Relaxed structures: amorphous SiO2/HfO2 with an oxide layer of 75% Li and 25% Ti

Each slab has the added oxide between SiO2 below and HfO2 above. Learned potentials melted, quenched and relaxed it. DFT then relaxed only its middle, for up to 12 steps.

A slab (Hf24Li6O103Si24Ti2), relaxed in r2SCAN:
159
Lattice="10.5 0 0 0 10.5 0 0 0 29" pbc="T T F"
O 4.485 0.013 5.31
O 4.401 7.62 5.373
O 4.502 2.638 5.857
Si 3.951 9.093 5.909
O 2.312 8.982 5.95
O 3.802 5.15 6.052
Si 5.057 1.201 6.307
O 6.688 1.162 6.472
O 2.048 3.235 6.684
Si 3.596 3.694 6.701
Si 4.222 6.594 6.654
O 0.42 6.954 7.087
Si 1.615 8.083 7.16
O 10.227 4.294 7.31
O 8.996 0.065 7.359
O 5.656 6.439 7.396
O 4.698 9.013 7.373
O 8.428 6.353 7.585
O 2.917 7.122 7.568
Si 7.608 0.792 7.788
O 4.47 0.941 7.824
Si 0.862 3.185 7.785
Si 9.959 5.845 7.826
O 0.477 1.61 7.968
O 0.916 9.347 7.96
Si 10.395 0.1 8.221
O 4.059 3.789 8.248
Si 6.963 6.134 8.288
Si 5.059 10.08 8.521
O 6.933 4.547 8.579
O 8.03 2.126 8.66
O 6.671 10.283 8.687
O 1.39 3.783 9.211
O 10.239 5.834 9.383
Si 7.246 3.254 9.528
O 6.89 6.971 9.681
O 9.856 10.296 9.724
Si 4.524 3.809 9.793
O 5.758 2.757 9.924
O 4.405 9.725 9.941
Si 0.817 4.95 10.214
O 4.97 5.305 10.307
Li 7.782 10.071 10.498
O 3.41 3.469 10.888
O 8.06 3.471 10.9
Si 5.976 6.427 10.915
O 1.806 5.915 10.975
O 0.16 8.035 11.044
Si 10.31 9.579 11.156
O 10.388 4.448 11.445
O 4.901 7.566 11.351
Si 4.912 9.208 11.419
Li 3.424 6.319 11.562
O 10.028 1.891 11.697
O 6.393 9.723 11.663
O 1.099 10.433 11.698
Si 9.333 3.323 11.901
O 8.949 9.798 12.002
O 6.84 5.862 12.131
Si 3.388 3.051 12.458
Si 0.764 1.254 12.567
O 4.668 2.068 12.611
O 1.943 2.359 12.599
Hf 0.584 6.842 12.606
O 3.961 9.655 12.666
O 9.157 6.567 13.313
O 2.775 6.725 13.268
O 9.154 3.476 13.498
Hf 7.601 9.513 13.509
O 3.529 4.243 13.563
Si 7.567 6.298 13.553
Ti 4.605 0.624 13.689
O 0.906 8.417 13.691
O 1.045 5.019 13.868
Li 2.829 8.459 13.944
O 6.861 7.72 13.953
O 0.422 0.968 14.11
Si 2.599 5.444 14.232
O 6.205 0.233 14.316
O 7.321 5.241 14.744
O 3.287 1.218 14.77
Ti 0.024 3.613 14.79
O 8.972 9.385 14.798
Hf 0.422 9.676 15.208
Li 9.28 6.718 15.55
O 1.601 3.256 15.813
O 2.77 5.872 15.793
O 9.924 4.935 15.859
Si 2.805 2.16 16.028
O 2.245 9.075 16.17
O 9.622 2.635 16.276
Hf 7.92 4.041 16.277
O 0.017 7.801 16.322
O 7.24 2.138 16.428
O 4.11 3.026 16.436
Li 6.74 8.042 16.509
Li 4.395 4.871 16.879
O 10.135 10.344 16.919
O 2.266 1.161 17.127
Hf 1.697 7.175 17.145
O 8.191 7.007 17.192
O 4.906 0.221 17.444
O 7.595 9.715 17.393
Hf 5.541 2.098 17.52
O 6.346 4.439 17.486
Hf 8.802 1.075 17.666
Hf 0.244 3.884 17.73
O 5.672 7.056 17.934
Hf 9.355 8.561 17.942
O 8.795 4.531 18.147
O 3.34 7.865 18.135
Hf 2.877 10.015 18.059
O 0.84 5.752 18.387
Hf 7.278 5.949 18.628
O 3.946 5.276 18.727
O 1.02 8.63 18.652
O 10.008 2.276 18.788
O 6.999 1.436 18.904
Si 4.359 6.835 18.854
Hf 6.387 9.849 19.027
O 1.803 3.424 19.054
O 9.309 10.11 19.275
O 4.73 2.525 19.363
O 1.937 0.481 19.601
O 7.273 8.133 19.615
O 4.395 9.998 19.732
O 9.658 7.293 19.797
Hf 3.431 3.918 20.253
Hf 0.806 2.115 20.363
O 4.446 7.254 20.401
Hf 0.266 9.22 20.608
O 6.967 5.746 20.656
Hf 0.42 5.775 20.687
Hf 6.139 2.165 20.827
O 6.971 0.081 20.866
O 2.427 5.452 21.011
Hf 3.33 0.361 21.246
O 0.02 3.785 21.292
Hf 8.192 7.404 21.327
O 10.479 0.617 21.389
O 2.578 2.289 21.418
O 5.212 3.913 21.52
O 2.045 9.416 21.549
O 8 2.492 21.584
O 0.958 7.327 21.797
Hf 3.049 7.485 21.801
O 9.134 9.083 21.945
O 9.256 5.826 22.034
O 5.046 1.103 22.07
Hf 8.768 0.742 22.504
Hf 5.853 5.626 22.543
O 4.166 9.217 22.501
Hf 6.086 9.668 22.483
Hf 8.892 3.869 22.718
O 6.652 7.696 22.654
O 4.099 6.357 23.045
O 7.238 4.627 23.517
O 9.491 2.213 23.623
O 7.326 0.049 23.674

A slab (Hf24Li6O103Si24Ti2), relaxed in r2SCAN:
159
Lattice="10.5 0 0 0 10.5 0 0 0 28" pbc="T T F"
O 0.985 2.749 5.359
O 1.237 5.369 5.486
O 4.037 5.784 5.557
O 2.121 0.061 5.733
O 10.129 0.573 5.734
O 2.299 7.861 5.711
O 9.185 4.072 5.942
O 6.572 4.59 6.045
Si 2.515 6.272 6.034
O 8.583 8.67 6.038
Si 1.067 1.28 6.068
O 7.373 2.01 6.121
Si 0.334 4.105 6.056
O 6.233 7.219 6.105
Si 5.492 5.781 6.371
Si 7.741 3.559 6.573
Si 1.964 9.177 6.608
Si 9.562 9.841 6.646
O 6.373 9.893 6.578
Si 7.108 8.425 6.737
Si 7.122 0.737 7.136
O 0.416 9.106 7.158
O 1.441 1.63 7.637
O 8.574 0.166 7.663
O 0.587 4.054 7.657
O 2.531 6.176 7.651
O 5.068 5.57 7.931
O 2.905 9.26 7.934
O 7.752 3.458 8.228
O 3.155 3.699 8.202
O 7.347 8.009 8.297
O 6.284 1.317 8.393
Si 1.657 3.068 8.373
Si 3.575 5.255 8.486
Si 6.787 2.601 9.248
Si 2.864 9.15 9.578
Si 7.87 8.621 9.709
O 5.342 3.137 9.815
O 9.461 8.905 9.821
O 1.294 2.971 9.947
O 1.477 8.35 9.892
O 2.886 0.149 10.13
O 3.835 5.286 10.093
O 6.979 9.912 10.113
Li 1.245 0.919 10.204
Li 4.386 1.185 10.19
O 4.04 8.193 10.216
O 7.575 1.968 10.538
O 7.629 7.438 10.714
Si 5.043 4.44 10.799
O 6.576 5.008 10.78
Si 0.172 8.413 10.824
Si 6.957 0.558 11.261
O 9.6 4.03 11.305
Si 0.546 3.302 11.421
O 10.382 6.991 11.543
Si 6.987 6.348 11.647
O 5.506 0.982 11.785
O 0.423 1.72 11.845
Li 7.951 3.43 11.826
Si 4.24 7.833 11.826
O 0.417 9.633 11.87
O 5.569 6.909 12.149
O 4.652 4.119 12.303
O 7.975 0.008 12.387
O 1.205 4.365 12.427
O 3.021 6.949 12.412
Ti 9.985 5.524 12.591
O 4.447 9.185 12.611
O 8.13 5.88 12.653
Si 0.707 0.414 12.822
O 2.193 0.503 13.334
Hf 4.166 0.474 13.427
O 8.118 2.253 13.53
Si 8.462 0.67 13.79
Si 4.871 3.87 13.922
O 10.059 0.419 13.97
O 4.315 2.402 14.149
O 0.434 6.215 14.126
Hf 2.436 6.409 14.195
O 6.462 4.055 14.291
O 9.147 4.468 14.449
Si 7.924 3.425 14.691
O 4.061 5.076 14.741
O 2.542 8.137 14.944
O 4.741 10.284 15.121
O 7.739 10.492 15.051
Li 6.009 8.98 15.535
O 8.134 6.823 15.711
Li 8.883 8.693 15.695
Hf 9.945 5.766 15.913
O 8.091 2.72 16.114
O 2.21 0.062 16.454
O 10.447 7.72 16.498
O 2.27 6.122 16.562
O 5.637 1.858 16.749
O 5.6 7.263 16.663
O 0.332 4.176 16.774
Hf 1.924 8.627 16.824
Hf 4.224 5.69 16.922
Hf 4.159 0.355 16.982
Hf 7.636 0.761 17.015
Ti 7.221 6.13 17.1
O 5.992 4.671 17.232
O 8.476 9.413 17.407
Li 0.76 0.621 17.485
O 9.572 1.301 17.527
O 8.631 5.042 17.47
O 6.018 9.934 17.491
O 3.69 8.974 17.794
O 3.554 4.067 17.939
Hf 9.325 3.145 18.095
Hf 5.421 2.944 18.34
Hf 1.6 4.717 18.299
O 0.713 9.362 18.336
Hf 9.677 8.26 18.388
Hf 5.47 8.268 18.48
O 4.059 1.473 18.725
O 7.377 2.135 18.692
O 0.448 6.4 18.748
O 4.163 6.628 18.735
O 7.366 7.156 18.674
O 0.551 3.196 19.028
O 2.188 5.052 20.368
O 5.697 5.057 20.364
O 9.195 5.056 20.37
O 2.19 10.3 20.366
O 5.699 10.304 20.364
O 9.2 10.303 20.36
O 2.193 2.325 20.566
O 5.696 2.328 20.556
O 9.194 2.331 20.558
O 2.203 7.577 20.563
O 5.702 7.58 20.554
O 9.205 7.578 20.562
Hf 0.442 1.21 20.849
Hf 7.447 1.212 20.845
Hf 3.952 6.464 20.849
Hf 3.946 1.213 20.851
Hf 0.452 6.461 20.856
Hf 7.452 6.463 20.85
Hf 5.697 3.798 21.945
Hf 5.705 9.046 21.946
Hf 9.205 9.049 21.947
Hf 2.194 3.796 21.951
Hf 9.194 3.796 21.951
Hf 2.203 9.046 21.951
O 0.446 5.085 22.328
O 3.944 5.088 22.317
O 7.443 5.089 22.323
O 0.446 10.335 22.321
O 3.948 10.337 22.319
O 7.456 10.337 22.315
O 0.44 2.644 22.378
O 3.948 2.648 22.376
O 7.444 2.647 22.374
O 0.456 7.893 22.383
O 3.958 7.896 22.378
O 7.451 7.896 22.376

A slab (Hf24Li6O103Si24Ti2), relaxed in r2SCAN:
159
Lattice="10.5 0 0 0 10.5 0 0 0 28" pbc="T T F"
O 5.09 1.649 5.385
O 2.459 2.173 5.4
O 3.092 10.142 5.367
O 7.808 2.2 5.65
O 2.63 7.328 5.674
Si 3.602 1.123 5.87
O 6.095 4.151 5.911
O 10.441 2.784 5.965
O 9.418 0.23 6.128
Si 6.279 2.517 6.101
O 2.141 4.635 6.058
O 0.182 6.115 6.12
Si 3.26 8.761 6.217
Si 1.507 3.139 6.297
Si 9.194 1.832 6.426
O 4.846 8.746 6.441
Si 1.749 6.162 6.45
O 8.343 5.433 6.557
O 9.32 8.074 6.684
Si 6.777 5.261 6.902
O 6.265 6.781 6.857
O 7.219 9.412 6.98
Si 9.443 6.507 7.056
Si 8.832 9.543 7.081
Si 6.088 8.315 7.347
O 3.617 1.126 7.501
O 6.202 2.205 7.7
O 2.619 8.9 7.695
O 1.699 2.822 7.892
O 8.988 1.961 8.051
O 1.749 6.509 8.058
O 6.53 4.688 8.401
Si 3.077 2.262 8.528
O 4.138 3.494 8.628
O 9.324 9.931 8.579
O 9.465 6.393 8.688
Si 5.746 3.326 8.778
Si 2.61 7.685 8.77
O 5.972 8.357 8.98
O 3.969 6.852 9.083
Si 8.805 0.822 9.246
O 1.125 8.049 9.713
O 7.295 0.804 9.78
O 2.816 1.547 9.94
Li 7.813 4.74 9.856
Si 10.442 6.958 9.924
Si 4.729 8.057 9.987
O 3.394 8.946 9.973
O 6.339 3.026 10.265
Li 1.852 9.799 10.394
O 9.784 1.011 10.546
O 0.731 5.661 10.587
O 9.319 7.478 10.951
O 7.135 5.798 11.13
Si 6.552 1.391 11.165
O 9.992 3.388 11.424
Si 3.31 1.895 11.455
O 5.244 8.026 11.512
O 4.889 1.7 11.618
Ti 0.981 4.326 11.716
O 2.624 3.375 11.783
Si 9.464 1.91 11.872
Li 6.071 4.41 11.907
Si 8.127 6.79 11.855
O 6.479 10.391 11.902
O 7.856 1.993 12.117
O 2.432 0.836 12.336
Si 6.155 8.952 12.538
O 7.503 8.031 12.69
O 8.959 5.812 12.895
O 10.453 1.461 13.114
O 0.562 7.448 13.422
O 5.031 4.015 13.521
O 0.837 4.886 13.461
Si 1.477 1.078 13.649
Li 3.01 3.893 13.634
Si 10.244 6.073 13.809
O 5.505 9.152 13.993
O 1.408 10.091 14.33
O 2.207 2.195 14.588
O 3.692 5.981 14.717
Li 5.439 0.299 14.795
Si 5.012 4.957 14.773
Li 5.158 7.559 14.814
Ti 0.454 8.61 14.773
O 9.293 9.068 15.097
O 6.282 5.898 15.166
O 9.704 6.343 15.313
O 4.372 4.149 16.167
O 4.176 0.611 16.324
O 1.483 7.921 16.324
O 6.866 0.749 16.414
Hf 8.028 5.774 16.431
O 9.421 0.852 16.534
O 9.412 4.023 16.463
O 4.181 7.845 16.537
Hf 2.825 2.388 16.626
O 6.955 3.98 16.591
O 1.806 4.27 16.569
Hf 3.034 5.964 16.635
O 1.709 0.657 16.717
O 7.259 7.775 16.66
Hf 8.166 9.635 16.652
Hf 3.018 9.513 16.938
Hf 8.268 2.443 17
Hf 5.521 0.726 17.999
Hf 5.554 4.159 18.012
Hf 0.286 4.259 17.95
O 9.602 6.09 17.967
Hf 5.68 7.706 18.003
O 9.659 9.315 18.001
Hf 0.264 0.728 18.058
O 4.353 2.465 18.087
O 4.413 5.89 18.089
Hf 0.325 7.649 18.094
O 1.642 2.495 18.394
O 6.906 5.907 18.397
O 1.68 6.065 18.412
O 4.412 9.514 18.367
O 6.894 2.38 18.538
O 9.649 2.497 18.459
O 1.69 9.389 18.517
O 6.917 9.54 18.453
O 0.525 0.718 20.129
O 5.775 0.713 20.14
O 0.521 4.214 20.129
O 5.771 4.208 20.142
O 0.523 7.715 20.131
O 5.772 7.704 20.142
O 3.054 0.713 20.324
O 8.303 0.711 20.334
O 3.05 4.217 20.327
O 8.297 4.208 20.342
O 3.052 7.715 20.326
O 8.301 7.71 20.337
Hf 1.937 2.464 20.608
Hf 7.186 2.458 20.629
Hf 1.936 5.965 20.61
Hf 7.186 5.959 20.629
Hf 1.937 9.465 20.61
Hf 7.189 9.46 20.624
Hf 4.521 0.711 21.721
Hf 9.778 0.712 21.719
Hf 4.519 4.212 21.723
Hf 9.778 4.209 21.721
Hf 4.519 7.711 21.723
Hf 9.776 7.711 21.721
O 0.573 2.464 22.086
O 3.374 2.464 22.137
O 5.816 2.458 22.101
O 0.572 5.962 22.087
O 3.374 5.965 22.142
O 5.817 5.957 22.101
O 0.571 9.467 22.085
O 3.373 9.463 22.145
O 5.816 9.461 22.092
O 8.631 2.458 22.154
O 8.632 5.962 22.151
O 8.63 9.463 22.151

A slab (Hf24Li6O103Si24Ti2), relaxed in r2SCAN:
159
Lattice="10.5 0 0 0 10.5 0 0 0 28" pbc="T T F"
O 4.387 8.602 5.348
O 2.157 7.042 5.488
O 7.006 9.18 5.513
O 1.742 9.541 5.566
O 4.971 0.527 5.758
O 9.665 8.575 5.775
Si 2.89 8.423 5.923
Si 5.517 9.542 6.064
O 5.868 2.868 6.202
O 2.182 4.626 6.227
O 10.315 5.756 6.167
O 10.125 0.453 6.295
O 7.888 6.806 6.271
Si 8.16 8.385 6.346
O 8.047 4.34 6.372
Si 0.329 9.527 6.385
O 3.144 2.26 6.51
Si 1.388 6 6.465
Si 4.702 1.822 6.669
O 0.4 2.81 6.686
Si 8.85 5.644 6.836
Si 1.938 3.24 6.99
Si 7.188 3.207 7.094
O 8.286 2.009 7.25
Si 9.874 1.693 7.267
O 3.113 8.473 7.54
O 5.635 9.435 7.678
O 8.072 8.752 7.941
O 0.643 9.047 7.923
O 1.496 6.551 7.996
O 4.987 1.571 8.262
O 8.966 5.626 8.459
Si 1.843 8.073 8.464
O 1.97 3.516 8.575
O 6.578 3.609 8.564
O 10.328 1.296 8.752
Si 6.776 9.222 8.805
Si 5.421 2.739 9.336
O 7.075 0.046 9.654
O 4.176 3.688 9.805
O 2.413 8.062 9.942
O 6.37 8.062 9.851
Si 2.597 3.376 10.024
Si 8.737 5.036 9.976
Si 0.581 1.28 10.223
O 8.361 3.471 10.254
O 2.116 1.873 10.378
Li 2.898 6.405 10.581
O 5.809 2.042 10.71
O 7.572 5.906 10.7
O 10.144 5.183 10.757
O 0.72 10.275 10.81
O 2.091 4.546 11.046
Li 3.773 9.107 10.963
Si 6.52 0.628 11.088
Si 7.131 7.396 11.126
O 10.237 2.148 11.289
Si 8.716 2.624 11.598
O 8.379 8.227 11.75
O 7.871 1.231 11.839
Si 0.771 5.114 11.889
O 5.594 10.139 11.885
O 0.922 6.646 12.295
O 6.055 7.287 12.322
Si 1.125 9.904 12.328
O 2.336 8.835 12.51
O 3.38 6.516 12.643
O 8.582 3.471 12.948
O 1.764 0.698 13.073
O 10.359 9.286 13.116
Si 2.095 7.371 13.171
O 0.553 4.393 13.3
Si 8.859 8.634 13.281
Ti 4.992 6.38 13.468
Li 6.047 9.245 13.465
Li 8.152 1.034 13.739
O 5.453 4.672 13.79
O 7.894 9.688 14
O 10.045 1.365 14.188
Li 10.349 6.176 14.207
O 9.003 7.324 14.25
Si 1.13 1.134 14.482
Hf 9.911 3.408 14.63
O 1.741 7.329 14.698
O 5.013 7.552 14.771
O 1.541 2.594 15.103
Hf 6.84 4.065 15.065
O 8.564 4.957 15.137
O 7.979 2.332 15.192
Li 9.622 10.17 15.349
O 1.296 0.164 15.756
Hf 8.55 6.79 16.2
O 0.074 5.74 16.297
O 6.516 5.782 16.328
O 3.338 5.92 16.629
O 10.083 3.095 16.773
Hf 1.597 7.187 16.799
Hf 4.994 7.351 16.813
O 10.146 8.185 16.758
O 6.92 8.254 16.833
O 3.283 8.537 16.777
O 6.522 3.323 16.898
O 9.408 0.461 17.098
Hf 1.641 1.845 17.108
Hf 8.148 2.011 17.18
O 3.452 1.137 17.311
O 6.789 0.603 17.716
O 8.539 5.795 18.05
Hf 10.285 4.7 18.083
Hf 10.257 9.598 18.211
Hf 3.133 9.926 18.228
Hf 6.619 4.77 18.274
Ti 6.811 9.468 18.299
Hf 3.34 4.848 18.353
O 1.457 5.896 18.435
O 1.289 0.485 18.484
O 1.685 3.398 18.495
O 5.065 6.119 18.501
O 1.534 8.509 18.638
O 5.02 8.875 18.622
O 8.427 3.314 18.752
O 4.881 3.582 18.775
O 8.482 8.811 18.829
O 3.235 4.585 20.378
O 6.736 4.582 20.377
O 10.234 4.584 20.376
O 3.241 9.83 20.373
O 6.736 9.834 20.375
O 10.242 9.835 20.372
O 3.238 2.057 20.563
O 6.733 2.056 20.568
O 10.235 2.059 20.57
O 3.235 7.306 20.573
O 6.739 7.304 20.565
O 10.232 7.308 20.571
Hf 1.486 3.174 20.856
Hf 4.984 3.176 20.858
Hf 8.484 3.174 20.858
Hf 1.485 8.421 20.856
Hf 4.988 8.422 20.857
Hf 8.485 8.424 20.856
Hf 3.238 0.586 21.954
Hf 6.734 0.589 21.959
Hf 10.237 0.587 21.956
Hf 3.232 5.836 21.963
Hf 6.736 5.838 21.96
Hf 10.23 5.836 21.961
O 1.483 4.54 22.332
O 4.982 4.544 22.333
O 8.483 4.544 22.332
O 1.49 9.791 22.327
O 4.989 9.793 22.329
O 8.489 9.797 22.324
O 1.489 1.732 22.38
O 4.983 1.737 22.386
O 8.483 1.737 22.385
O 1.479 6.983 22.386
O 4.988 6.985 22.384
O 8.481 6.988 22.391

A slab (Hf24Li6O103Si24Ti2), relaxed in r2SCAN:
159
Lattice="10.5 0 0 0 10.5 0 0 0 28" pbc="T T F"
O 1.002 2.716 5.491
O 2.278 7.878 5.513
O 2.104 0.169 5.554
O 9.487 4.816 5.608
O 1.642 5.239 5.62
O 3.65 2.209 5.756
O 10.461 9.365 5.815
Si 0.465 4.179 6.033
Si 2.14 1.703 6.106
Si 1.547 9.244 6.095
O 4.192 6.049 6.198
Si 2.596 6.413 6.218
O 9.032 7.354 6.199
O 7.857 9.764 6.162
O 6.905 5.936 6.256
O 5.622 3.816 6.355
O 6.033 1.217 6.528
Si 8.516 5.862 6.469
Si 9.152 8.893 6.627
Si 4.952 2.414 6.704
Si 5.515 5.344 6.871
Si 6.982 0.121 7.23
O 0.287 3.91 7.623
O 2.01 1.713 7.742
O 1.738 9.137 7.698
O 2.138 6.531 7.773
O 8.753 5.523 8.033
O 6.092 9.52 8.06
O 8.085 0.843 8.213
O 4.447 2.524 8.254
O 9.304 9.105 8.262
O 5.449 5.414 8.507
O 3.814 0.083 8.622
Si 2.284 7.912 8.595
Si 9.769 4.477 8.723
Si 3.244 1.565 8.784
O 3.886 8.082 8.844
Li 0.691 2.223 9.026
Si 4.805 9.402 9.031
Si 9.193 0.016 9.147
O 9.063 3.237 9.427
O 0.004 0.732 9.496
Li 7.874 8.149 9.575
O 0.111 5.289 9.8
Si 5.949 5.594 10.049
O 2.549 2.072 10.135
O 1.628 7.826 10.078
O 6.831 6.883 10.252
O 6.831 4.249 10.365
O 8.555 9.771 10.49
O 5.264 9.541 10.569
Si 8.167 3.517 10.767
O 4.722 5.484 11.134
O 7.823 2.078 11.324
Si 0.124 4.98 11.394
O 1.27 3.879 11.592
Si 2.358 2.674 11.662
Si 1.245 7.771 11.652
O 9.136 4.381 11.785
O 0.377 6.432 12.012
O 0.325 9.091 11.969
Si 9.232 9.495 11.969
O 3.823 3.183 12.083
Li 7.097 7.07 12.087
Si 5.259 9.592 12.207
Si 4.419 4.646 12.516
O 6.212 0.44 12.588
O 1.765 1.565 12.634
O 8.47 8.267 12.591
Si 7.621 1.278 12.685
O 2.423 7.745 12.768
O 3.826 10.047 12.777
O 8.923 0.335 12.862
O 5.918 8.326 12.905
O 3.18 5.334 13.315
O 5.724 4.392 13.405
Ti 2.517 0.39 13.829
O 7.265 2.217 13.95
O 7.637 6.337 14.127
Si 2.693 6.697 14.061
Li 0.42 8.461 14.158
Hf 7.455 8.326 14.463
Hf 7.431 4.473 14.557
O 1.199 10.122 14.724
Hf 5.616 1.146 14.778
O 1.251 6.696 14.808
O 3.637 1.307 14.903
O 9.261 3.774 15.059
O 3.953 7.053 15.054
O 9.279 8.925 15.126
O 6.225 9.898 15.13
O 6.612 4.781 16.325
O 6.774 7.721 16.361
O 6.09 1.76 16.548
Hf 10.375 9.91 16.523
O 1.318 4.724 16.577
Ti 5.028 6.749 16.552
O 1.362 8.46 16.642
O 0.599 1.454 16.666
Hf 10.245 3.372 16.692
Hf 0.377 6.622 16.753
Li 5.112 3.391 17.204
Li 5.053 9.823 17.199
O 9.398 5.31 17.373
O 4.213 5.368 17.376
O 8.604 10.448 17.423
O 4.336 8.011 17.589
O 9.53 8.013 17.594
O 3.429 2.867 17.823
O 8.68 2.879 17.836
O 3.401 10.424 17.769
Hf 2.123 1.408 18.101
Hf 7.32 1.381 18.083
Hf 7.589 4.768 18.114
Hf 7.658 8.441 18.064
Hf 2.539 4.617 18.161
Hf 2.531 8.673 18.194
O 1.505 6.602 18.475
O 6.719 6.601 18.614
O 0.987 10.115 18.624
O 6.37 10.052 18.6
O 1.004 3.183 18.666
O 6.327 3.211 18.688
O 2.326 1.381 20.266
O 7.573 1.377 20.254
O 2.329 4.879 20.273
O 7.576 4.884 20.256
O 2.326 8.374 20.266
O 7.575 8.376 20.261
O 5.046 1.37 20.454
O 10.302 1.38 20.456
O 5.052 4.873 20.463
O 10.303 4.876 20.46
O 5.05 8.37 20.46
O 10.301 8.378 20.454
Hf 6.163 3.122 20.738
Hf 6.169 6.623 20.748
Hf 0.918 10.127 20.745
Hf 6.164 10.122 20.743
Hf 0.92 3.128 20.754
Hf 0.92 6.627 20.751
Hf 8.829 1.377 21.84
Hf 8.83 4.876 21.843
Hf 8.833 8.377 21.843
Hf 3.582 1.369 21.851
Hf 3.585 4.87 21.856
Hf 3.582 8.368 21.851
O 2.29 3.121 22.229
O 7.538 3.129 22.205
O 2.29 6.629 22.228
O 7.54 6.628 22.222
O 2.29 10.126 22.217
O 7.538 10.133 22.212
O 4.734 3.116 22.273
O 9.978 3.125 22.275
O 4.734 6.618 22.278
O 9.979 6.629 22.269
O 4.733 10.119 22.276
O 9.979 10.127 22.268

A slab (Hf24Li6O103Si24Ti2), relaxed in r2SCAN:
159
Lattice="10.5 0 0 0 10.5 0 0 0 28" pbc="T T F"
O 3.56 4.599 5.358
O 1.228 3.155 5.561
O 6.222 5.467 5.612
O 5.62 2.829 5.684
O 1.014 5.761 5.711
O 0.452 0.403 5.955
Si 5.069 4.354 6.004
Si 2.032 4.522 6.01
O 8.871 6.285 6.026
O 6.392 0.08 6.069
O 6.923 8.059 6.133
O 0.21 8.219 6.215
Si 7.275 6.494 6.367
Si 0.953 1.858 6.522
Si 10.4 6.647 6.512
Si 6.131 1.59 6.636
Si 7.186 9.444 6.948
Si 10.399 9.663 6.888
O 2.431 1.623 7.131
O 8.786 9.761 7.058
O 7.603 1.926 7.195
O 10.278 2.245 7.576
O 4.848 4.446 7.611
O 2.263 4.556 7.622
O 5.017 1.381 7.789
O 8.531 4.134 7.951
O 7.056 6.276 7.958
Si 8.781 2.547 8.083
O 0.083 6.417 8.122
Si 3.51 1.493 8.323
O 0.661 9.747 8.334
O 6.623 9.384 8.483
Si 3.548 4.322 8.58
Si 7.683 5.137 8.889
O 3.064 0.186 9.133
O 3.448 2.837 9.228
O 8.887 8.202 9.367
Si 9.816 6.871 9.514
Si 1.595 10.086 9.649
O 9.047 2.222 9.676
O 6.485 4.519 9.745
O 3.53 5.393 9.79
Si 7.426 8.834 9.803
O 8.794 5.667 9.939
Li 2.253 7.133 10.376
O 0.61 0.638 10.458
O 2.078 8.885 10.536
O 6.563 2.106 10.568
O 7.496 10.165 10.651
O 0.329 6.922 10.77
O 6.781 7.745 10.848
Si 9.974 1.669 10.954
Si 6.311 3.608 11.064
Si 3.646 5.021 11.399
Li 9.169 4.196 11.514
Si 7.219 0.962 11.555
O 0.162 2.879 11.75
O 4.815 3.92 11.654
O 2.213 4.609 11.881
O 8.786 1.215 12
O 3.954 6.489 12.009
Li 3.08 9.25 12.059
O 7.392 4.026 12.183
Si 10.365 6.606 12.367
O 8.803 7.087 12.448
Si 7.296 7.641 12.417
O 10.367 5.038 12.534
O 6.096 0.938 12.687
Si 1.163 3.755 12.843
O 2.312 2.423 13.012
O 6.256 6.54 13.172
O 7.209 8.957 13.28
Si 4.62 6.988 13.426
O 0.813 7.365 13.4
O 4.489 8.587 13.429
O 2.053 10.069 13.369
Li 4.628 2.503 13.525
Ti 6.886 4.707 13.914
Si 2.372 1.087 13.955
Li 8.933 9.899 14.199
Hf 5.721 10.149 14.23
O 3.967 0.908 14.407
O 1.1 4.26 14.426
O 5.661 3.74 14.532
O 4.049 6.229 14.68
Hf 1.549 8.655 14.778
O 7.517 0.315 14.927
O 1.147 1.324 14.969
O 8.246 4.893 15.008
O 10.466 9.471 15.44
Hf 0.728 5.372 16.023
O 2.002 7.086 16.227
O 5.481 9.649 16.195
O 2.553 9.6 16.334
O 9.648 6.809 16.505
O 6.105 6.097 16.564
Hf 0.799 0.524 16.735
Hf 4.129 5.773 16.72
O 9.365 1.283 16.814
O 5.772 1.488 16.841
Hf 7.47 0.323 16.853
O 2.673 1.514 16.925
Hf 7.991 5.598 16.923
O 2.259 4.569 17.013
Ti 4.137 0.197 17.109
O 9.983 4.303 17.171
O 7.992 9.162 17.704
O 4.492 4.098 17.837
O 7.601 3.935 17.963
Hf 2.356 8.228 18.113
O 0.616 9.459 18.133
Hf 9.35 2.745 18.197
Hf 2.674 2.97 18.208
Hf 9.593 8.025 18.174
Hf 5.95 2.829 18.266
O 3.925 6.872 18.338
Li 6.366 8.024 18.329
O 3.908 9.61 18.45
O 0.761 1.972 18.541
O 7.666 1.526 18.692
O 7.989 6.715 18.657
O 0.809 6.911 18.716
O 4.237 1.695 18.766
O 2.486 2.804 20.321
O 5.989 2.807 20.318
O 9.48 2.81 20.322
O 2.502 8.053 20.314
O 5.996 8.056 20.314
O 9.488 8.058 20.32
O 2.491 0.278 20.51
O 5.995 0.281 20.509
O 9.493 0.28 20.512
O 2.494 5.526 20.513
O 5.995 5.528 20.516
O 9.494 5.532 20.523
Hf 0.742 1.394 20.803
Hf 4.243 1.395 20.798
Hf 7.743 1.399 20.801
Hf 0.747 6.641 20.803
Hf 4.246 6.644 20.8
Hf 7.743 6.647 20.806
Hf 2.492 4.057 21.906
Hf 5.991 4.058 21.906
Hf 9.49 4.059 21.91
Hf 2.497 9.306 21.898
Hf 5.995 9.309 21.898
Hf 9.494 9.31 21.903
O 0.736 2.762 22.276
O 4.241 2.764 22.273
O 7.735 2.765 22.279
O 0.746 5.204 22.336
O 4.24 5.207 22.331
O 7.741 5.208 22.335
O 0.751 8.012 22.27
O 4.25 8.014 22.271
O 7.74 8.017 22.278
O 0.744 10.453 22.329
O 4.244 10.457 22.323
O 7.746 10.459 22.326
